Computed properties of Ca4P2HBr (R-3m)

Ca4P2HBr was derived from Sr4N2HBr (R-3m; itself a constructed crystal) by replacing Sr by Ca, then replacing N by P.

Method
Structure relaxed by r2SCAN in the program VASP. Also run on that structure: the hybrid HSE06 (VASP). Relaxed separately: PBEsol (VASP).

Computing times, on virtual CPUs of a shared Intel Xeon server
Method | k-points | One run
r2SCAN (VASP) | 7×7×7 | 4 min on 2 CPUs
PBEsol (VASP) | 7×7×7 | 2.9 min on 1 CPU
DD-r2SCANH (VASP) | 4×4×4 | 4.5 min on 16 CPUs
HSE06 (VASP) | 4×4×4 | 5.9 min on 16 CPUs
One run is the wall time to compute the 8-atom cell from scratch, at fixed geometry with those k-points, plus any analysis of its bands, orbitals and charges, which differs between methods. One run of DD-r2SCANH (VASP) leaves out the run for its permittivity. Semilocal runs correct the energies, forces and stresses of HSE06 (VASP) for a coarse k-mesh, and a single run's time leaves them out.

The formation energy's elemental references include the Br2 molecule and orthorhombic P. The HSE06 k-mesh is coarse, which can put its gap about 0.05 eV off.

Structure
data_Ca4P2HBr
_symmetry_space_group_name_H-M 'R-3m'
_symmetry_Int_Tables_number 166
_cell_length_a 4.202
_cell_length_b 4.202
_cell_length_c 38.553
_cell_angle_alpha 90
_cell_angle_beta 90
_cell_angle_gamma 120
loop_
_atom_site_label
_atom_site_fract_x
_atom_site_fract_y
_atom_site_fract_z
H1 0 0 0
P1 0 0 0.2581
Br1 0 0 0.5
Ca1 0 0 0.1126
Ca2 0 0 0.3715

Properties
Property | r2SCAN | HSE06 | PBEsol
Band gap (eV) | 1.85 | 2.25 | 1.42
Formation energy (eV/atom) | −1.400 | n/a | −1.238
Volume per atom (Å³) | 24.56 | n/a | 23.55
Bulk modulus (GPa) | 33 | n/a | 34
Harmonic-mean electron mass (m_e) | 0.631 | 0.575 | 0.617
Harmonic-mean hole mass (m_e) | 0.91 | 0.81 | 0.82

In r2SCAN the gap is indirect; the valence edge is mainly P p and Ca d; the conduction edge is mainly Ca d.

Stability
At 0 K, PBEsol finds no imaginary vibration at the zone centre, though the machine-learned potential PET-OMat-S+D3(BJ) finds it unstable, with imaginary vibration in a supercell of 32 atoms (down to 45i cm⁻¹).